Relaxed crystal structures

SiH2Br2 (Fdd2), relaxed in r2SCAN+rVV10:
{"group": "Fdd2", "cell": {"a": 13.228, "b": 15.358, "c": 4.506}, "sites": [["Si", "8a", 0, 0, 0], ["H", "16b", 0.01, 0.0806, 0.8262], ["Br", "16b", 0.1127, 0.2373, 0.5308]]}

CHBr3 (P-3), relaxed in r2SCAN+rVV10:
{"group": "P-3", "cell": {"a": 6.24, "c": 6.85}, "sites": [["C", "2d", "2/3", "1/3", 0.3292], ["H", "2d", "2/3", "1/3", 0.4874], ["Br", "6g", 0.3593, 0.049, 0.2462]]}

NH4Br3 (Cm), relaxed in r2SCAN+rVV10:
{"group": "Cm", "cell": {"a": 6.016, "b": 6.05, "c": 8.196, "beta": 111.53}, "sites": [["N", "2a", 0, 0, 0], ["H", "2a", 0.1811, 0, 0.0738], ["H", "2a", 0.9072, 0, 0.0827], ["H", "4b", 0.957, 0.139, 0.9221], ["Br", "2a", 0.5917, 0, 0.2258], ["Br", "2a", 0.5023, 0, 0.5067], ["Br", "2a", 0.4007, 0, 0.7839]]}

Br2·H2O (Cmcm), relaxed in r2SCAN+rVV10:
{"group": "Cmcm", "cell": {"a": 6.389, "b": 5.056, "c": 10.955}, "sites": [["O", "4c", 0, 0.5346, 0.25], ["H", "8g", 0.1203, 0.6506, 0.25], ["Br", "8f", 0, 0.1588, 0.0768]]}

(H2S)(Br2) (Imm2), relaxed in r2SCAN+rVV10:
{"group": "Imm2", "cell": {"a": 8.202, "b": 6.157, "c": 4.104}, "sites": [["S", "2a", 0, 0, 0], ["H", "4d", 0, 0.1603, 0.2248], ["Br", "4c", 0.3507, 0, 1.0401]]}

(H2O2)(Br2) (P21/c), relaxed in r2SCAN+rVV10:
{"group": "P2_1/c", "cell": {"a": 5.658, "b": 5.965, "c": 5.715, "beta": 87.66}, "sites": [["O", "4e", -0.039, 0.0096, 0.1218], ["H", "4e", -0.1167, 0.8641, 0.1436], ["Br", "4e", 0.3328, -0.0056, 0.3843]]}

Br2·H2O (C2/c), relaxed in r2SCAN+rVV10:
{"group": "C2/c", "cell": {"a": 6.473, "b": 5.011, "c": 11.098, "beta": 98.29}, "sites": [["O", "4e", 0, 0.0283, 0.25], ["H", "8f", 0.1125, 0.1442, 0.2851], ["Br", "8f", 0.0102, 0.3431, 0.578]]}

HBr3 (P-1), relaxed in r2SCAN+rVV10:
{"group": "P-1", "cell": {"a": 5.719, "b": 11.246, "c": 4.733, "alpha": 86.53, "beta": 44.46, "gamma": 90.87}, "sites": [["Br", "2i", 0.5552, 0.2487, 0.0217], ["Br", "2i", 0.1542, 0.0704, 0.0033], ["Br", "2i", 0.1288, 0.4307, 0.0346], ["H", "2i", 0.3763, 0.188, 0.4181]]}

HBr2 (C2/m), relaxed in r2SCAN+rVV10:
{"group": "C2/m", "cell": {"a": 4.831, "b": 6.419, "c": 9.728, "beta": 100.11}, "sites": [["H", "4i", 0.1299, 0, 0.2421], ["Br", "4i", 0.1821, 0, 0.599], ["Br", "4i", 0.3355, 0, 0.1495]]}

HBr2 (P-1), relaxed in r2SCAN+rVV10:
{"group": "P-1", "cell": {"a": 3.994, "b": 6.712, "c": 7.596, "alpha": 61.88, "beta": 83.05, "gamma": 57.32}, "sites": [["Br", "2i", -0.0386, 0.3468, 0.3523], ["Br", "2i", -0.013, 0.096, 0.1005], ["H", "2i", -0.0093, 0.5529, 0.1768]]}

H2Br3 (P-1), relaxed in r2SCAN+rVV10:
{"group": "P-1", "cell": {"a": 3.972, "b": 6.762, "c": 11.515, "alpha": 69.91, "beta": 81.57, "gamma": 55.94}, "sites": [["Br", "2i", -0.1055, 0.4231, 0.2209], ["Br", "2i", -0.0362, 0.1223, 0.0595], ["Br", "2i", -0.0754, 0.8276, 0.407], ["H", "2i", -0.0685, 0.6059, 0.1179], ["H", "2i", 0.3187, 0.6941, 0.3612]]}

HBr3 (P21), relaxed in r2SCAN+rVV10:
{"group": "P2_1", "cell": {"a": 4.039, "b": 4.896, "c": 12.943, "beta": 123.88}, "sites": [["Br", "2a", 0.0076, 0, 0.0829], ["Br", "2a", 0.0395, 0.3197, 0.2246], ["Br", "2a", 0.0418, 0.7242, 0.4039], ["H", "2a", 0.0532, 0.9622, 0.3383]]}

HBr2 (P-1), relaxed in HSE06+D3:
{"group": "P-1", "cell": {"a": 4.069, "b": 6.951, "c": 7.464, "alpha": 62.68, "beta": 83.88, "gamma": 56.99}, "sites": [["Br", "2i", -0.0236, 0.3444, 0.352], ["Br", "2i", -0.0064, 0.0936, 0.0972], ["H", "2i", -0.0015, 0.5476, 0.1838]]}

HBr2 (P21/c), relaxed in r2SCAN+rVV10:
{"group": "P2_1/c", "cell": {"a": 4.046, "b": 5.082, "c": 17.819, "beta": 125.24}, "sites": [["Br", "4e", 0.0188, 0.1592, 0.0508], ["Br", "4e", 0.0306, 0.5696, 0.181], ["H", "4e", 0.0457, 0.8012, 0.1353]]}

HBr2 (P21/c), relaxed in r2SCAN+rVV10:
{"group": "P2_1/n", "cell": {"a": 12.391, "b": 4.017, "c": 6.572, "beta": 109.77}, "sites": [["Br", "4e", 0.0936, -0.0146, -0.0117], ["Br", "4e", 0.3397, -0.008, -0.0133], ["H", "4e", 0.3638, 0.1825, 0.1842]]}
